Relaxed structures from a DFT study of these cases:
- HfI4 adsorbed on a full inhibitor layer of butanal (bound by butanal → C4H7O* + ½ H2; 4.0 per nm²) on bare W(110)
- the reaction [C4H7O]* + HfI4 → I* + [C4H7O]HfI3* at a full inhibitor layer of butanal (bound by butanal → C4H7O* + ½ H2; 4.0 per nm²) on bare W(110)
- the reaction HfI4 → HfI3* + I* at a full inhibitor layer of butanal (bound by butanal → C4H7O* + ½ H2; 4.0 per nm²) on bare W(110)
- HfI4 adsorbed on a full inhibitor layer of butanal (bound by butanal → C4H7O* + ½ H2; 4.0 per nm²), less one molecule per cell, on bare W(110)

They can include metastable forms and reference structures, such as a clean host or a free molecule. Learned potentials proposed many of the starting structures, and made any amorphous part.

A slab (C24H42HfI4O6W84), relaxed in r2SCAN+rVV10 with the first 42 atoms held:
161
Lattice="12.9382 0 0 -5.9863 11.47 0 0 0 30" pbc="T T F"
W 3.862 0.273 6
W 11.586 0.819 6
W 6.373 1.365 6
W 1.159 1.912 6
W 8.883 2.458 6
W 3.669 3.004 6
W -1.545 3.55 6
W 6.179 4.096 6
W 0.965 4.643 6
W 8.69 5.189 6
W 3.476 5.735 6
W -1.738 6.281 6
W 5.986 6.827 6
W 0.772 7.374 6
W 8.497 7.92 6
W 3.283 8.466 6
W -1.931 9.012 6
W 5.793 9.558 6
W 0.579 10.104 6
W -4.635 10.651 6
W 3.09 11.197 6
W 0 0 8.235
W 7.724 0.546 8.235
W 2.51 1.092 8.235
W 10.235 1.639 8.235
W 5.021 2.185 8.235
W -0.193 2.731 8.235
W 7.531 3.277 8.235
W 2.317 3.823 8.235
W 10.042 4.37 8.235
W 4.828 4.916 8.235
W -0.386 5.462 8.235
W 7.338 6.008 8.235
W 2.124 6.554 8.235
W -3.09 7.101 8.235
W 4.635 7.647 8.235
W -0.579 8.193 8.235
W 7.145 8.739 8.235
W 1.931 9.285 8.235
W -3.283 9.832 8.235
W 4.441 10.378 8.235
W -0.772 10.924 8.235
W 6.372 1.358 10.41
W 8.689 5.181 10.409
W -1.932 9.004 10.408
W 3.863 0.264 10.489
W 11.584 0.826 10.469
W 1.168 1.897 10.486
W 8.875 2.466 10.475
W 3.655 3.001 10.509
W -1.547 3.557 10.451
W 6.18 4.086 10.489
W 0.963 4.648 10.47
W 3.484 5.72 10.486
W -1.746 6.288 10.474
W 5.971 6.824 10.509
W 0.77 7.381 10.451
W 8.497 7.909 10.487
W 3.28 8.472 10.469
W 5.801 9.544 10.486
W 0.572 10.113 10.474
W -4.649 10.647 10.508
W 3.087 11.205 10.451
W 10.235 1.633 12.556
W 4.999 2.151 12.641
W 7.534 3.259 12.567
W 2.274 3.82 12.649
W -0.389 5.457 12.556
W 7.314 5.973 12.639
W -3.087 7.082 12.565
W 4.589 7.644 12.646
W 1.93 9.283 12.557
W -3.305 9.796 12.632
W -0.768 10.907 12.566
W 6.91 11.467 12.648
W 7.699 0.54 12.773
W 2.496 1.069 12.832
W -0.204 2.766 12.755
W 10.014 4.364 12.77
W 4.813 4.891 12.835
W 2.113 6.59 12.756
W -0.606 8.187 12.765
W 7.132 8.713 12.83
W 4.427 10.414 12.751
O 1.187 0.408 14.383
C -1.176 4.249 14.446
O 3.494 4.243 14.386
C 1.14 8.077 14.443
O 5.806 8.075 14.378
C 9.463 0.427 14.455
C 4.02 1.865 14.64
C 4.449 3.263 14.632
C 6.337 5.698 14.635
C 6.764 7.098 14.619
C -4.267 9.499 14.638
C -3.843 10.899 14.623
O 8.102 0.568 14.704
H 9.999 1.405 14.665
O 10.404 4.397 14.7
H -0.634 5.224 14.66
O -0.218 8.227 14.697
H 1.684 9.051 14.655
H 2.921 1.881 14.841
H 5.241 5.71 14.847
C -0.448 3.067 14.941
C 1.867 6.897 14.942
H 7.58 9.502 14.864
C 4.204 10.716 14.945
H -3.479 7.583 15.314
H -1.19 11.424 15.341
H 12.072 0.174 15.44
H -1.159 2.348 15.355
H 5.137 3.552 15.419
H 7.112 3.802 15.392
H 1.154 6.176 15.35
H 7.45 7.388 15.409
H 3.5 10.001 15.377
H -3.15 11.189 15.404
H 1.394 4.03 15.52
H 3.703 7.861 15.534
H -2.41 8.933 15.544
H 8.166 5.164 15.62
C -3.462 8.642 15.617
C 4.778 1.009 15.656
H 5.829 1.315 15.652
C 7.112 4.869 15.659
C 0.679 3.31 15.929
C 2.984 7.143 15.94
C 5.378 10.938 15.882
H 5.912 9.988 15.985
H 1.228 2.372 16.062
H 3.533 6.205 16.082
H 3.128 0.905 17.081
C 4.197 1.138 17.064
C 6.567 5.072 17.07
C -3.935 8.788 17.063
H 10.483 0.955 17.195
H 5.532 4.731 17.166
H -0.36 4.755 17.175
H 7.961 8.479 17.184
H 1.934 8.592 17.175
C 0.169 3.803 17.282
C 2.462 7.64 17.287
C 4.967 11.441 17.263
H 4.309 2.16 17.436
H 6.593 6.128 17.353
H -3.866 9.83 17.387
H -0.533 3.088 17.72
H 1.759 6.925 17.723
H -3.324 8.185 17.738
H 4.25 10.763 17.733
H 4.699 0.471 17.766
H 7.168 4.522 17.795
H 11.82 0.06 17.924
H 0.989 3.952 17.989
H 3.277 7.791 17.999
I 7.673 1.427 18.479
I 9.956 5.019 19.385
Hf 8.173 3.275 20.327
I 5.909 4.516 20.999
I 9.183 2.088 22.484

A slab (C24H42HfI4O6W84), relaxed in r2SCAN+rVV10 with the first 42 atoms held:
161
Lattice="12.9382 0 0 -5.9863 11.47 0 0 0 30" pbc="T T F"
W 3.862 0.273 6
W 11.586 0.819 6
W 6.373 1.365 6
W 1.159 1.912 6
W 8.883 2.458 6
W 3.669 3.004 6
W -1.545 3.55 6
W 6.179 4.096 6
W 0.965 4.643 6
W 8.69 5.189 6
W 3.476 5.735 6
W -1.738 6.281 6
W 5.986 6.827 6
W 0.772 7.374 6
W 8.497 7.92 6
W 3.283 8.466 6
W -1.931 9.012 6
W 5.793 9.558 6
W 0.579 10.104 6
W -4.635 10.651 6
W 3.09 11.197 6
W 0 0 8.235
W 7.724 0.546 8.235
W 2.51 1.092 8.235
W 10.235 1.639 8.235
W 5.021 2.185 8.235
W -0.193 2.731 8.235
W 7.531 3.277 8.235
W 2.317 3.823 8.235
W 10.042 4.37 8.235
W 4.828 4.916 8.235
W -0.386 5.462 8.235
W 7.338 6.008 8.235
W 2.124 6.554 8.235
W -3.09 7.101 8.235
W 4.635 7.647 8.235
W -0.579 8.193 8.235
W 7.145 8.739 8.235
W 1.931 9.285 8.235
W -3.283 9.832 8.235
W 4.441 10.378 8.235
W -0.772 10.924 8.235
W 6.372 1.358 10.41
W 8.688 5.181 10.412
W -1.932 9.004 10.409
W 3.864 0.264 10.488
W 11.582 0.826 10.468
W 1.168 1.898 10.486
W 8.875 2.465 10.475
W 3.656 3.002 10.506
W -1.549 3.559 10.455
W 6.182 4.088 10.492
W 0.961 4.649 10.47
W 3.485 5.721 10.487
W -1.747 6.287 10.474
W 5.973 6.824 10.509
W 0.769 7.381 10.454
W 8.498 7.908 10.489
W 3.278 8.472 10.469
W 5.802 9.545 10.487
W 0.571 10.111 10.473
W -4.648 10.647 10.506
W 3.086 11.206 10.455
W 10.239 1.637 12.561
W 5.002 2.154 12.635
W 7.539 3.262 12.571
W 2.278 3.821 12.646
W -0.385 5.458 12.561
W 7.317 5.971 12.648
W -3.085 7.083 12.569
W 4.59 7.645 12.643
W 1.931 9.285 12.56
W -3.303 9.795 12.633
W -0.765 10.909 12.566
W 6.912 11.468 12.643
W -0.21 2.769 12.75
W 4.422 10.418 12.748
W 7.698 0.539 12.766
W 2.5 1.074 12.822
W 10.014 4.361 12.774
W 4.813 4.897 12.835
W 2.11 6.593 12.754
W -0.609 8.186 12.763
W 7.135 8.719 12.826
O 1.188 0.422 14.37
O 3.499 4.241 14.382
C 1.142 8.081 14.445
O 5.804 8.092 14.369
C 9.476 0.43 14.46
C -1.151 4.248 14.46
C 4.026 1.861 14.632
C 4.455 3.26 14.624
C 6.319 5.714 14.639
C 6.757 7.111 14.617
C -4.266 9.514 14.638
C -3.841 10.913 14.611
O 8.114 0.568 14.696
H 10.009 1.412 14.667
O 10.426 4.391 14.702
H -0.614 5.227 14.666
O -0.216 8.232 14.695
H 1.686 9.057 14.654
H 2.93 1.879 14.839
H 5.213 5.753 14.808
C 1.865 6.901 14.946
H 7.578 9.525 14.854
C -0.43 3.066 14.953
C 4.206 10.718 14.955
H -1.189 11.416 15.329
H 12.107 0.134 15.398
H -1.137 2.355 15.388
H 5.141 3.546 15.412
H 1.455 3.991 15.441
H 1.152 6.185 15.363
H 7.439 7.4 15.412
H -3.505 7.617 15.405
H 3.499 10.014 15.399
H -3.151 11.206 15.393
H 7.041 3.836 15.496
H 3.709 7.86 15.52
C 4.791 1.002 15.639
H 5.844 1.301 15.617
H -2.424 8.966 15.583
C 7.02 4.909 15.733
C -3.48 8.688 15.658
H 8.074 5.206 15.761
C 0.755 3.274 15.878
C 2.993 7.142 15.931
H 5.922 9.948 15.936
C 5.411 10.912 15.857
H 1.29 2.323 15.954
H 3.538 6.202 16.063
H 3.169 0.894 17.097
C 4.234 1.141 17.056
H 5.303 4.866 17.077
C 6.356 5.163 17.085
C -3.979 8.92 17.084
H 10.655 0.957 17.224
H -0.105 4.728 17.242
H 1.967 8.591 17.188
H 7.934 8.564 17.218
C 0.365 3.743 17.276
H 6.391 6.226 17.337
C 2.49 7.635 17.287
H -3.971 9.986 17.323
C 5.078 11.414 17.258
H 4.342 2.168 17.413
H -0.344 3.055 17.744
H 1.789 6.922 17.729
H 4.758 0.487 17.756
H -3.348 8.41 17.814
H 4.339 10.777 17.752
H 1.245 3.813 17.923
H 6.846 4.614 17.889
H 5.976 11.441 17.883
H 3.317 7.776 17.988
I 7.767 1.603 18.153
I 9.994 5.333 18.383
Hf 9.085 3.254 19.77
I 11.144 1.954 20.847
I 7.438 4.12 21.677

A slab (C24H42HfI4O6W84), relaxed in r2SCAN+rVV10 with the first 42 atoms held:
161
Lattice="12.9382 0 0 -5.9863 11.47 0 0 0 30" pbc="T T F"
W 3.862 0.273 6
W 11.586 0.819 6
W 6.373 1.365 6
W 1.159 1.912 6
W 8.883 2.458 6
W 3.669 3.004 6
W -1.545 3.55 6
W 6.179 4.096 6
W 0.965 4.643 6
W 8.69 5.189 6
W 3.476 5.735 6
W -1.738 6.281 6
W 5.986 6.827 6
W 0.772 7.374 6
W 8.497 7.92 6
W 3.283 8.466 6
W -1.931 9.012 6
W 5.793 9.558 6
W 0.579 10.104 6
W -4.635 10.651 6
W 3.09 11.197 6
W 0 0 8.235
W 7.724 0.546 8.235
W 2.51 1.092 8.235
W 10.235 1.639 8.235
W 5.021 2.185 8.235
W -0.193 2.731 8.235
W 7.531 3.277 8.235
W 2.317 3.823 8.235
W 10.042 4.37 8.235
W 4.828 4.916 8.235
W -0.386 5.462 8.235
W 7.338 6.008 8.235
W 2.124 6.554 8.235
W -3.09 7.101 8.235
W 4.635 7.647 8.235
W -0.579 8.193 8.235
W 7.145 8.739 8.235
W 1.931 9.285 8.235
W -3.283 9.832 8.235
W 4.441 10.378 8.235
W -0.772 10.924 8.235
W -1.527 3.555 10.429
W 8.688 5.182 10.435
W 3.489 5.706 10.449
W 3.268 8.467 10.446
W -1.928 9.034 10.433
W 3.082 11.206 10.448
W 3.859 0.272 10.522
W 11.569 0.823 10.457
W 6.356 1.356 10.47
W 1.171 1.894 10.486
W 8.869 2.44 10.452
W 3.652 2.978 10.537
W 6.185 4.095 10.51
W 0.987 4.636 10.461
W -1.725 6.303 10.451
W 5.994 6.845 10.475
W 0.759 7.359 10.464
W 8.495 7.911 10.494
W 5.799 9.553 10.466
W 0.569 10.106 10.478
W -4.641 10.656 10.506
W 9.979 4.331 12.496
W 10.239 1.648 12.621
W -3.021 7.137 12.572
W 4.564 7.658 12.558
W 1.926 9.244 12.562
W 6.899 11.463 12.62
W 7.718 0.523 12.699
W -0.241 2.782 12.654
W 7.52 3.205 12.66
W 2.318 3.801 12.67
W 4.908 4.993 12.676
W -0.393 5.421 12.699
W 2.159 6.553 12.724
W -0.588 8.175 12.745
W -3.345 9.795 12.697
W 4.397 10.433 12.714
W -0.744 10.911 12.719
W 5.064 2.17 12.8
W 7.321 5.971 12.789
W 7.123 8.748 12.789
W 2.438 1.022 12.972
O 4.019 3.748 14.021
O 5.671 8.232 14.237
O 0.989 0.376 14.396
C 1.187 7.933 14.413
C 9.531 0.306 14.499
H 4.822 6.08 14.461
C -0.007 4.083 14.613
O -0.532 5.357 14.626
C 5.924 5.864 14.624
C 6.532 7.193 14.579
O -0.178 7.965 14.64
C -3.996 10.902 14.62
O 8.128 0.379 14.745
H 1.651 8.943 14.659
C -4.421 9.503 14.684
I 9.37 5.645 14.802
H 7.408 9.564 14.794
H 10.013 1.221 14.903
C 4.305 2.597 14.853
H 2.27 2.822 14.933
C -0.893 2.982 14.906
H 11.014 3.334 14.92
C 1.975 6.8 14.924
C 4.139 10.5 14.915
C 2.978 1.979 15.037
H 0.985 4.055 15.074
H 3.334 9.83 15.219
H 1.29 6.055 15.322
Hf 6.625 1.578 15.36
H 7.132 7.467 15.435
H -3.317 11.187 15.404
I -0.695 10.621 15.513
H 3.758 7.837 15.608
H 6.021 11.167 15.733
H 4.775 2.947 15.795
H 6.679 4.194 15.782
H -2.748 8.69 15.794
C 6.034 5.07 15.921
C -3.829 8.796 15.909
C 3.035 7.1 15.967
H 8.739 7.78 15.968
H 5.652 9.481 16.004
C 5.213 10.48 15.988
H 0.355 1.742 16.134
H 5.032 4.695 16.138
C -0.6 2.247 16.192
H 3.597 6.18 16.16
H 11.589 1.475 16.35
C 2.738 1.547 16.492
H 1.811 0.987 16.591
I 8.799 2.815 16.698
H 3.53 0.889 16.848
H 1.943 3.489 17.062
H 7.534 6.13 17.12
H 1.869 8.515 17.143
C 6.489 5.819 17.168
C -4.167 9.475 17.237
H 0.032 4.052 17.259
H 5.873 6.706 17.34
C 2.408 7.573 17.279
H 7.705 9.708 17.301
H 10.148 0.277 17.429
C 2.68 2.766 17.411
C -0.637 3.201 17.392
H -3.611 10.4 17.385
C 4.658 10.776 17.381
H 3.645 3.271 17.477
H -1.637 3.605 17.544
H 1.69 6.837 17.65
H 3.922 10.022 17.67
H 6.391 5.16 18.032
H 3.166 7.725 18.051
H -3.918 8.811 18.068
H 5.456 10.77 18.129
I 5.89 1.462 18.206
H -0.343 2.68 18.306
H 2.415 2.473 18.429

A slab (C24H42HfI4O6W84), relaxed in r2SCAN+rVV10 with the first 42 atoms held:
161
Lattice="12.9382 0 0 -5.9863 11.47 0 0 0 30" pbc="T T F"
W 3.862 0.273 6
W 11.586 0.819 6
W 6.373 1.365 6
W 1.159 1.912 6
W 8.883 2.458 6
W 3.669 3.004 6
W -1.545 3.55 6
W 6.179 4.096 6
W 0.965 4.643 6
W 8.69 5.189 6
W 3.476 5.735 6
W -1.738 6.281 6
W 5.986 6.827 6
W 0.772 7.374 6
W 8.497 7.92 6
W 3.283 8.466 6
W -1.931 9.012 6
W 5.793 9.558 6
W 0.579 10.104 6
W -4.635 10.651 6
W 3.09 11.197 6
W 0 0 8.235
W 7.724 0.546 8.235
W 2.51 1.092 8.235
W 10.235 1.639 8.235
W 5.021 2.185 8.235
W -0.193 2.731 8.235
W 7.531 3.277 8.235
W 2.317 3.823 8.235
W 10.042 4.37 8.235
W 4.828 4.916 8.235
W -0.386 5.462 8.235
W 7.338 6.008 8.235
W 2.124 6.554 8.235
W -3.09 7.101 8.235
W 4.635 7.647 8.235
W -0.579 8.193 8.235
W 7.145 8.739 8.235
W 1.931 9.285 8.235
W -3.283 9.832 8.235
W 4.441 10.378 8.235
W -0.772 10.924 8.235
W -1.527 3.555 10.428
W 8.688 5.182 10.434
W 3.489 5.706 10.449
W 3.268 8.467 10.446
W -1.928 9.035 10.434
W 3.082 11.206 10.448
W 3.859 0.273 10.522
W 11.569 0.823 10.456
W 6.358 1.355 10.469
W 1.171 1.895 10.485
W 8.869 2.44 10.451
W 3.653 2.978 10.535
W 6.184 4.094 10.51
W 0.987 4.637 10.462
W -1.725 6.303 10.452
W 5.994 6.845 10.474
W 0.759 7.36 10.464
W 8.495 7.91 10.494
W 5.798 9.552 10.466
W 0.568 10.106 10.478
W -4.641 10.656 10.506
W 9.981 4.331 12.494
W 10.242 1.646 12.622
W -3.022 7.137 12.573
W 4.565 7.659 12.559
W 1.922 9.246 12.562
W 6.898 11.462 12.619
W 7.718 0.522 12.697
W -0.24 2.782 12.652
W 7.523 3.204 12.658
W 2.32 3.799 12.67
W 4.908 4.994 12.677
W -0.393 5.422 12.699
W 2.159 6.552 12.723
W -0.589 8.175 12.746
W -3.345 9.795 12.695
W 4.395 10.432 12.716
W -0.746 10.911 12.72
W 5.067 2.17 12.801
W 7.32 5.972 12.789
W 7.121 8.75 12.787
W 2.439 1.022 12.969
O 4.018 3.746 14.02
O 5.674 8.231 14.236
O 0.99 0.376 14.393
C 1.185 7.931 14.414
C 9.532 0.307 14.501
H 4.822 6.082 14.469
C -0.014 4.08 14.613
O -0.536 5.355 14.627
C 5.923 5.864 14.628
C 6.535 7.192 14.581
O -0.181 7.965 14.641
C -3.995 10.902 14.618
O 8.128 0.386 14.742
H 1.648 8.94 14.662
C -4.423 9.503 14.682
I 9.367 5.638 14.799
H 7.407 9.565 14.792
H 10.018 1.219 14.908
C 4.306 2.594 14.852
H 2.272 2.825 14.935
C -0.901 2.979 14.901
H 11.006 3.331 14.92
C 1.973 6.798 14.925
C 4.128 10.495 14.918
C 2.976 1.979 15.033
H 0.979 4.048 15.074
H 3.315 9.834 15.219
H 1.289 6.053 15.324
Hf 6.625 1.582 15.364
H 7.137 7.467 15.435
H -3.316 11.186 15.403
I -0.69 10.622 15.515
H 3.759 7.835 15.602
H 6.025 11.122 15.742
H 4.773 2.946 15.794
H 6.682 4.194 15.782
H -2.746 8.722 15.804
C 6.036 5.069 15.923
C -3.83 8.797 15.907
C 3.035 7.101 15.965
H 8.765 7.771 15.951
H 5.609 9.448 16.022
C 5.197 10.459 15.997
H 0.356 1.728 16.101
H 5.036 4.692 16.141
C -0.601 2.227 16.175
H 3.596 6.181 16.161
H 11.594 1.448 16.323
C 2.737 1.547 16.489
H 1.808 0.991 16.592
I 8.798 2.814 16.706
H 3.528 0.888 16.845
H 1.925 3.477 17.075
H 7.536 6.131 17.12
H 1.873 8.522 17.135
C 6.492 5.817 17.17
C -4.203 9.453 17.236
H 0.009 4.03 17.259
H 5.873 6.702 17.344
C 2.412 7.581 17.276
H 7.655 9.6 17.314
H 10.185 0.303 17.433
C 2.682 2.767 17.408
C -0.633 3.158 17.393
H -3.721 10.421 17.373
C 4.645 10.779 17.386
H 3.64 3.288 17.451
H -1.638 3.532 17.58
H 1.695 6.848 17.654
H 3.868 10.064 17.665
H 6.397 5.157 18.034
H 3.172 7.738 18.045
H -3.891 8.815 18.066
H 5.436 10.729 18.14
I 5.88 1.464 18.208
H -0.3 2.629 18.288
H 2.446 2.471 18.432

A slab (C24H42HfI4O6W84), relaxed in r2SCAN+rVV10 with the first 42 atoms held:
161
Lattice="12.9382 0 0 -5.9863 11.47 0 0 0 30" pbc="T T F"
W 3.862 0.273 6
W 11.586 0.819 6
W 6.373 1.365 6
W 1.159 1.912 6
W 8.883 2.458 6
W 3.669 3.004 6
W -1.545 3.55 6
W 6.179 4.096 6
W 0.965 4.643 6
W 8.69 5.189 6
W 3.476 5.735 6
W -1.738 6.281 6
W 5.986 6.827 6
W 0.772 7.374 6
W 8.497 7.92 6
W 3.283 8.466 6
W -1.931 9.012 6
W 5.793 9.558 6
W 0.579 10.104 6
W -4.635 10.651 6
W 3.09 11.197 6
W 0 0 8.235
W 7.724 0.546 8.235
W 2.51 1.092 8.235
W 10.235 1.639 8.235
W 5.021 2.185 8.235
W -0.193 2.731 8.235
W 7.531 3.277 8.235
W 2.317 3.823 8.235
W 10.042 4.37 8.235
W 4.828 4.916 8.235
W -0.386 5.462 8.235
W 7.338 6.008 8.235
W 2.124 6.554 8.235
W -3.09 7.101 8.235
W 4.635 7.647 8.235
W -0.579 8.193 8.235
W 7.145 8.739 8.235
W 1.931 9.285 8.235
W -3.283 9.832 8.235
W 4.441 10.378 8.235
W -0.772 10.924 8.235
W 6.387 1.358 10.432
W 8.681 5.177 10.426
W -1.937 9.008 10.41
W 3.865 0.268 10.488
W 11.604 0.844 10.453
W 1.174 1.899 10.491
W 8.891 2.48 10.479
W 3.663 2.998 10.515
W -1.547 3.556 10.461
W 6.178 4.095 10.492
W 0.966 4.647 10.463
W 3.485 5.721 10.483
W -1.75 6.289 10.468
W 5.977 6.826 10.512
W 0.767 7.382 10.451
W 8.49 7.915 10.483
W 3.263 8.45 10.457
W 5.796 9.561 10.493
W 0.561 10.091 10.466
W -4.645 10.652 10.51
W 3.101 11.198 10.459
W -0.382 5.467 12.545
W 12.887 0.011 12.649
W 7.681 0.492 12.623
W 10.229 1.63 12.591
W 7.582 3.253 12.613
W 2.268 3.829 12.641
W -3.098 7.098 12.551
W 4.591 7.653 12.634
W 1.955 9.314 12.597
W -3.313 9.822 12.637
W 4.434 10.401 12.595
W -0.775 10.918 12.578
W 4.986 2.145 12.66
W 7.304 5.981 12.677
W -0.203 2.782 12.765
W 10.031 4.406 12.787
W 4.815 4.914 12.818
W 2.112 6.601 12.75
W -0.597 8.194 12.75
W 7.144 8.717 12.841
W 2.482 1.075 12.853
O 1.16 0.415 14.416
C -1.172 4.296 14.438
O 3.481 4.303 14.365
C 1.156 8.064 14.426
O 5.764 8.164 14.379
C 4.435 3.325 14.617
H -0.595 5.252 14.644
C 6.728 7.193 14.631
C -3.845 10.924 14.64
C 3.993 1.929 14.653
O 10.418 4.492 14.709
C 6.312 5.786 14.684
O -0.21 8.209 14.673
H 1.701 9.043 14.661
C -4.255 9.514 14.652
H 2.889 1.955 14.841
I 8.607 1.697 14.938
C -0.472 3.093 14.935
H 5.218 5.771 14.878
C 1.872 6.888 14.947
H 7.611 9.502 14.942
H -3.431 7.568 15.162
H -1.21 2.373 15.302
H 1.142 6.169 15.322
H 5.12 3.621 15.407
H 7.406 7.493 15.426
H -2.328 8.901 15.368
H -3.155 11.223 15.424
H 4.723 0.062 15.509
C -3.371 8.612 15.518
H 7.031 3.948 15.569
H 1.365 4.012 15.582
H 3.972 7.053 15.551
C 4.73 1.137 15.729
H 5.788 1.415 15.691
H 8.138 5.273 15.686
C 7.074 5.02 15.764
C 0.61 3.324 15.972
C 2.973 7.099 15.987
H 1.125 2.375 16.153
O 4.101 10.29 16.304
H 11.646 0.185 16.408
H 2.892 8.122 16.379
H 2.964 5.088 16.789
C 5.287 10.709 16.801
C -3.684 8.656 17.01
C 4.172 1.423 17.121
H -0.375 4.872 17.137
C 2.866 6.117 17.145
H 1.038 0.217 17.222
H 3.127 1.116 17.196
C 6.558 5.309 17.171
H 8.219 8.372 17.213
H 4.21 2.494 17.337
C 0.037 3.869 17.28
H 5.524 4.974 17.287
H 6.578 6.381 17.392
H -3.529 9.664 17.403
I 0.617 9.954 17.458
H -0.779 3.238 17.642
H 1.898 6.21 17.643
H -3.029 7.978 17.561
C 5.842 10.051 17.848
H 4.738 0.903 17.895
H 7.165 4.8 17.922
H 3.641 6.297 17.892
H 5.474 9.043 18.04
H 0.798 3.928 18.062
Hf 3.195 10.416 18.072
C 0.641 0.36 18.231
H -0.067 1.19 18.191
C 6.93 10.561 18.736
H 1.461 0.656 18.885
H 7.671 9.772 18.886
I 9.328 1.489 18.96
H 6.497 10.737 19.729
I 3.493 8.758 20.211

A slab (C20H35HfI4O5W84), relaxed in r2SCAN+rVV10 with the first 42 atoms held:
149
Lattice="12.9382 0 0 -5.9863 11.47 0 0 0 25" pbc="T T F"
W 3.862 0.273 6
W 11.586 0.819 6
W 6.373 1.365 6
W 1.159 1.912 6
W 8.883 2.458 6
W 3.669 3.004 6
W -1.545 3.55 6
W 6.179 4.096 6
W 0.965 4.643 6
W 8.69 5.189 6
W 3.476 5.735 6
W -1.738 6.281 6
W 5.986 6.827 6
W 0.772 7.374 6
W 8.497 7.92 6
W 3.283 8.466 6
W -1.931 9.012 6
W 5.793 9.558 6
W 0.579 10.104 6
W -4.635 10.651 6
W 3.09 11.197 6
W 0 0 8.235
W 7.724 0.546 8.235
W 2.51 1.092 8.235
W 10.235 1.639 8.235
W 5.021 2.185 8.235
W -0.193 2.731 8.235
W 7.531 3.277 8.235
W 2.317 3.823 8.235
W 10.042 4.37 8.235
W 4.828 4.916 8.235
W -0.386 5.462 8.235
W 7.338 6.008 8.235
W 2.124 6.554 8.235
W -3.09 7.101 8.235
W 4.635 7.647 8.235
W -0.579 8.193 8.235
W 7.145 8.739 8.235
W 1.931 9.285 8.235
W -3.283 9.832 8.235
W 4.441 10.378 8.235
W -0.772 10.924 8.235
W 6.378 1.352 10.411
W 8.703 5.19 10.424
W 3.864 0.261 10.482
W 11.603 0.82 10.485
W 1.172 1.906 10.465
W 8.88 2.466 10.48
W 3.659 3.015 10.488
W -1.544 3.552 10.456
W 6.186 4.087 10.486
W 0.954 4.647 10.475
W 3.477 5.725 10.484
W -1.751 6.272 10.477
W 5.962 6.814 10.491
W 0.753 7.38 10.463
W 8.494 7.909 10.494
W 3.266 8.468 10.473
W -1.947 9.004 10.468
W 5.794 9.538 10.472
W 0.574 10.12 10.477
W -4.647 10.655 10.486
W 3.083 11.205 10.45
W 10.255 1.634 12.566
W 5.035 2.162 12.609
W 7.545 3.264 12.585
W 2.287 3.832 12.635
W -0.39 5.428 12.585
W 7.325 5.964 12.616
W 1.923 9.28 12.582
W -0.769 10.914 12.602
W 6.952 11.451 12.638
W 2.527 1.072 12.688
W -3.099 7.096 12.653
W 4.579 7.633 12.656
W -0.604 8.167 12.694
W 7.054 8.752 12.688
W -3.289 9.842 12.666
W 4.403 10.404 12.723
W 7.704 0.533 12.777
W -0.177 2.702 12.792
W 10.033 4.361 12.779
W 4.814 4.896 12.787
W 2.095 6.589 12.774
O 3.534 4.138 14.347
O 5.899 7.99 14.321
C 9.525 0.406 14.452
C 3.913 1.724 14.543
C -1.141 4.22 14.463
C 1.287 8.058 14.483
H 2.772 1.741 14.607
C 4.392 3.085 14.639
C 6.35 5.587 14.625
C 6.779 6.968 14.641
O 8.165 0.527 14.698
H 10.054 1.391 14.657
O 10.431 4.362 14.702
H -0.6 5.191 14.697
H 5.256 5.528 14.824
O -0.118 8.242 14.848
H 1.827 9.004 14.756
C 4.286 10.701 14.912
C -0.456 3.023 14.982
C 1.968 6.848 14.974
H -0.903 11.39 14.981
H 7.148 3.646 15.202
I -3.245 8.524 15.175
H 12.166 0.2 15.266
H 1.243 6.12 15.345
H -1.19 2.362 15.446
H 5.088 3.342 15.425
H 1.573 3.679 15.375
H 4.085 6.686 15.407
H 7.48 7.263 15.413
H 3.62 9.977 15.385
C 4.496 0.699 15.521
H 8.219 4.994 15.486
C 7.17 4.693 15.555
H 6.118 9.975 15.727
C 5.541 10.903 15.738
H 1.312 1.12 15.877
C 0.736 3.224 15.909
C 3.166 6.965 15.916
H 3.656 0.159 15.968
H 6.294 1.712 16.207
H 3.311 8.01 16.208
C 5.381 1.274 16.616
C 1.174 1.937 16.593
H 0.466 3.944 16.692
Hf -0.788 8.455 16.77
H 2.943 5.044 16.884
C 6.714 4.767 17.011
H 2.11 2.075 17.14
H 5.67 4.468 17.129
H 10.706 0.79 17.235
H 4.842 2.031 17.192
C 3.026 6.098 17.161
C 5.231 11.295 17.182
H 5.681 0.49 17.308
H 0.418 1.61 17.308
H 6.805 5.79 17.385
H 7.327 4.122 17.643
H 4.574 10.549 17.637
H 2.137 6.363 17.737
I -1.128 6.018 17.813
H 3.893 6.213 17.814
I 1.452 9.605 17.766
H 6.138 11.35 17.785
I -2.453 9.895 18.456
